Relaxed structures: C2/m BiSe2(10-1) on I4/m Ga2Te5(100)

2 cells of BiSe2(10-1) on 2 of Ga2Te5(100), with [010] along [010]; the film is strained by +2.0% and −3.7% in the plane and +0.9% along its normal. The learned potential PET-MAD placed the film on the substrate, for up to three pairs of terminations. DFT then relaxed up to 6 Å on each side of the interface, with the rest of the substrate held and the rest of the film rigid, and the same atoms of each slab alone.

The interface (32 Bi, 24 Ga, 64 Se and 60 Te atoms), relaxed in r2SCAN+rVV10:
180
Lattice="0 8.0161 0 -13.7225 0 0 0 0 64" pbc="T T F"
Te -10.294 1.285 7.836
Te -3.433 1.285 7.836
Te -6.863 6.47 7.755
Te -0.002 6.47 7.755
Ga -12.055 7.83 9.161
Ga -8.532 7.83 9.163
Ga -5.193 7.83 9.161
Ga -1.67 7.83 9.163
Te -10.29 3.82 9.44
Te -3.429 3.82 9.44
Te -6.862 1.382 10.548
Te -0.001 1.382 10.548
Te -10.294 6.614 10.76
Te -3.432 6.614 10.76
Te -6.862 5.334 11.71
Te -0.001 5.334 11.71
Te -10.293 2.45 11.851
Te -3.432 2.45 11.851
Te -6.861 0 13.198
Te 0 0 13.198
Ga -12.007 4.008 13.198
Ga -8.577 4.008 13.198
Ga -5.146 4.008 13.198
Ga -1.715 4.008 13.198
Te -10.292 5.493 14.562
Te -3.431 5.493 14.562
Te -6.861 2.644 14.683
Te 0 2.644 14.683
Te -10.292 1.364 15.722
Te -3.431 1.364 15.722
Te -6.861 6.531 15.843
Te 0 6.531 15.843
Ga -12.007 0 17.206
Ga -8.577 0 17.206
Ga -5.146 0 17.206
Ga -1.715 0 17.206
Te -10.292 4.008 17.206
Te -3.431 4.008 17.206
Te -6.861 1.485 18.57
Te 0 1.485 18.57
Te -10.292 6.652 18.691
Te -3.431 6.652 18.691
Te -6.861 5.372 19.73
Te 0 5.372 19.73
Te -10.292 2.523 19.851
Te -3.431 2.523 19.851
Te -6.861 0 21.214
Te 0 0 21.214
Ga -12.007 4.008 21.214
Ga -8.577 4.008 21.214
Ga -5.146 4.008 21.214
Ga -1.715 4.008 21.214
Te -10.292 5.493 22.578
Te -3.431 5.493 22.578
Te -6.861 2.644 22.699
Te 0 2.644 22.699
Te -10.292 1.364 23.738
Te -3.431 1.364 23.738
Te -6.861 6.531 23.859
Te 0 6.531 23.859
Ga -12.007 0 25.222
Ga -8.577 0 25.222
Ga -5.146 0 25.222
Ga -1.715 0 25.222
Te -10.292 4.008 25.222
Te -3.431 4.008 25.222
Te -6.87 1.555 26.407
Te -13.718 1.484 26.668
Te -10.309 6.663 26.723
Te -3.407 6.661 26.696
Te -13.685 5.32 27.773
Te -6.854 5.523 27.818
Te -10.291 2.538 27.946
Te -3.414 2.467 27.868
Te -0.004 0.052 29.048
Ga -5.141 4 29.113
Ga -8.562 4.075 29.172
Ga -1.764 4.013 29.276
Ga -11.99 4.002 29.367
Te -6.772 7.758 29.654
Te -3.496 5.653 30.344
Te -10.207 5.755 30.502
Te -6.887 2.706 30.682
Te -0.033 2.644 30.77
Se -3.442 1.27 32.211
Se -9.881 0.987 32.629
Bi -4.493 3.792 32.676
Bi -5.831 0.166 32.797
Se -9.328 4.946 32.774
Se -2.597 5.356 33.943
Se -12.913 4.925 34.18
Se -12.906 0.856 34.36
Bi -10.9 2.789 34.445
Se -4.801 6.212 34.508
Bi -10.34 7.037 34.486
Se -5.441 2.249 34.895
Se -7.523 3.019 35.709
Se -7.574 7.013 35.684
Se -13.596 4.957 36.454
Se -13.72 0.976 36.584
Bi -2.129 3.049 36.608
Bi -2.194 6.989 36.657
Se -10.275 0.98 36.965
Se -10.21 4.907 36.962
Se -4.061 0.979 37.595
Se -4.064 4.971 37.58
Bi -7.673 0.972 37.782
Bi -7.654 5.067 37.892
Bi -11.328 2.954 38.814
Bi -11.328 6.962 38.814
Se -1.209 2.971 39.18
Se -1.209 6.979 39.18
Se -8.769 2.991 39.796
Se -8.769 6.999 39.796
Bi -3.101 0.972 40.128
Bi -3.101 4.98 40.128
Se -5.318 2.969 40.25
Se -5.318 6.977 40.25
Se -11.39 0.926 40.956
Se -11.39 4.934 40.956
Se -13.569 1.004 41.849
Se -13.569 5.012 41.849
Se -5.925 2.966 42.555
Se -5.925 6.974 42.555
Bi -8.136 0.97 42.686
Bi -8.136 4.978 42.686
Se -2.472 2.952 43.017
Se -2.472 6.96 43.017
Se -10.027 2.974 43.635
Se -10.027 6.982 43.635
Bi -13.636 2.988 43.995
Bi -13.636 6.996 43.995
Bi -3.565 0.95 44.873
Bi -3.565 4.958 44.873
Se -7.169 0.967 45.239
Se -7.169 4.975 45.239
Se -1.006 0.987 45.854
Se -1.006 4.995 45.854
Bi -9.06 2.976 46.186
Bi -9.06 6.984 46.186
Se -11.277 0.965 46.309
Se -11.277 4.973 46.309
Se -3.627 2.93 47.015
Se -3.627 6.938 47.015
Se -5.806 3.008 47.908
Se -5.806 7.016 47.908
Se -11.885 0.962 48.614
Se -11.885 4.97 48.614
Bi -0.373 2.974 48.745
Bi -0.373 6.982 48.745
Se -8.431 0.948 49.075
Se -8.431 4.956 49.075
Se -2.264 0.97 49.694
Se -2.264 4.978 49.694
Bi -5.873 0.984 50.054
Bi -5.873 4.992 50.054
Bi -9.524 2.954 50.932
Bi -9.524 6.962 50.932
Se -13.138 2.958 51.288
Se -13.138 6.966 51.288
Se -6.981 3.022 51.888
Se -6.981 7.029 51.888
Bi -1.347 0.942 52.317
Bi -1.347 4.95 52.317
Se -3.543 2.933 52.391
Se -3.543 6.942 52.391
Se -9.58 0.921 53.105
Se -9.58 4.929 53.105
Se -11.795 1.328 53.89
Se -11.795 5.336 53.89
Bi -6.637 1.027 54.611
Se -4.372 2.997 54.609
Bi -6.637 5.035 54.611
Se -4.372 7.005 54.609
Se -0.838 2.775 55.142
Se -0.838 6.783 55.142
Bi -12.17 3.292 55.798
Bi -12.17 7.3 55.798
Se -7.505 3.024 56.277
Se -7.505 7.032 56.277

The strained slab of C2/m BiSe2(10-1) alone (32 Bi and 64 Se atoms), relaxed in r2SCAN+rVV10:
96
Lattice="0 8.0161 0 -13.7225 0 0 0 0 38.4" pbc="T T F"
Se -4.809 1.216 6.718
Bi -5.683 3.557 7.624
Se -3.423 4.97 7.849
Se -9.188 1.03 8.234
Se -9.332 5.042 8.199
Bi -6.357 7.951 8.604
Se -12.533 0.996 9.655
Se -12.535 5.04 9.745
Se -4.527 6.014 9.672
Bi -10.322 3.064 9.861
Bi -10.154 7.012 9.914
Se -5.453 2.241 10.046
Se -7.332 3.02 11.254
Se -7.214 7.013 11.348
Se -13.417 0.961 11.857
Se -13.42 4.999 11.945
Bi -1.837 2.98 12.049
Bi -1.973 6.965 12.056
Se -10.05 1.001 12.474
Se -9.947 4.938 12.454
Se -3.841 0.984 12.974
Se -3.843 4.976 12.981
Bi -7.453 0.961 13.316
Bi -7.403 5.076 13.492
Bi -11.147 2.977 14.246
Bi -11.147 6.985 14.246
Se -1.029 2.993 14.611
Se -1.029 7.001 14.611
Se -8.589 3.013 15.227
Se -8.589 7.021 15.227
Bi -2.92 0.995 15.559
Bi -2.92 5.003 15.559
Se -5.138 2.991 15.681
Se -5.138 6.999 15.681
Se -11.21 0.948 16.388
Se -11.21 4.956 16.388
Se -13.389 1.027 17.281
Se -13.389 5.035 17.281
Se -5.745 2.989 17.987
Se -5.745 6.997 17.987
Bi -7.956 0.993 18.118
Bi -7.956 5.001 18.118
Se -2.292 2.975 18.448
Se -2.292 6.983 18.448
Se -9.846 2.997 19.067
Se -9.846 7.005 19.067
Bi -13.456 3.01 19.426
Bi -13.456 7.019 19.426
Bi -3.384 0.973 20.305
Bi -3.384 4.981 20.305
Se -6.989 0.989 20.67
Se -6.989 4.997 20.67
Se -0.826 1.009 21.286
Se -0.826 5.017 21.286
Bi -8.88 2.999 21.618
Bi -8.88 7.007 21.618
Se -11.097 0.987 21.74
Se -11.097 4.995 21.74
Se -3.447 2.952 22.447
Se -3.447 6.96 22.447
Se -5.626 3.031 23.339
Se -5.626 7.039 23.339
Se -11.704 0.985 24.046
Se -11.704 4.993 24.046
Bi -0.193 2.997 24.177
Bi -0.193 7.005 24.177
Se -8.251 0.971 24.507
Se -8.251 4.979 24.507
Se -2.083 0.993 25.126
Se -2.083 5.001 25.126
Bi -5.693 1.006 25.485
Bi -5.693 5.014 25.485
Bi -9.344 2.977 26.363
Bi -9.344 6.985 26.363
Se -12.958 2.98 26.72
Se -12.958 6.988 26.72
Se -6.801 3.044 27.319
Se -6.801 7.052 27.319
Bi -1.166 0.964 27.749
Bi -1.166 4.972 27.749
Se -3.363 2.956 27.823
Se -3.363 6.964 27.823
Se -9.4 0.944 28.537
Se -9.4 4.952 28.537
Se -11.615 1.35 29.322
Se -11.615 5.359 29.322
Bi -6.457 1.05 30.043
Se -4.191 3.019 30.04
Bi -6.457 5.058 30.043
Se -4.191 7.027 30.04
Se -0.658 2.798 30.574
Se -0.658 6.806 30.574
Bi -11.99 3.315 31.23
Bi -11.99 7.323 31.23
Se -7.325 3.046 31.709
Se -7.325 7.054 31.709
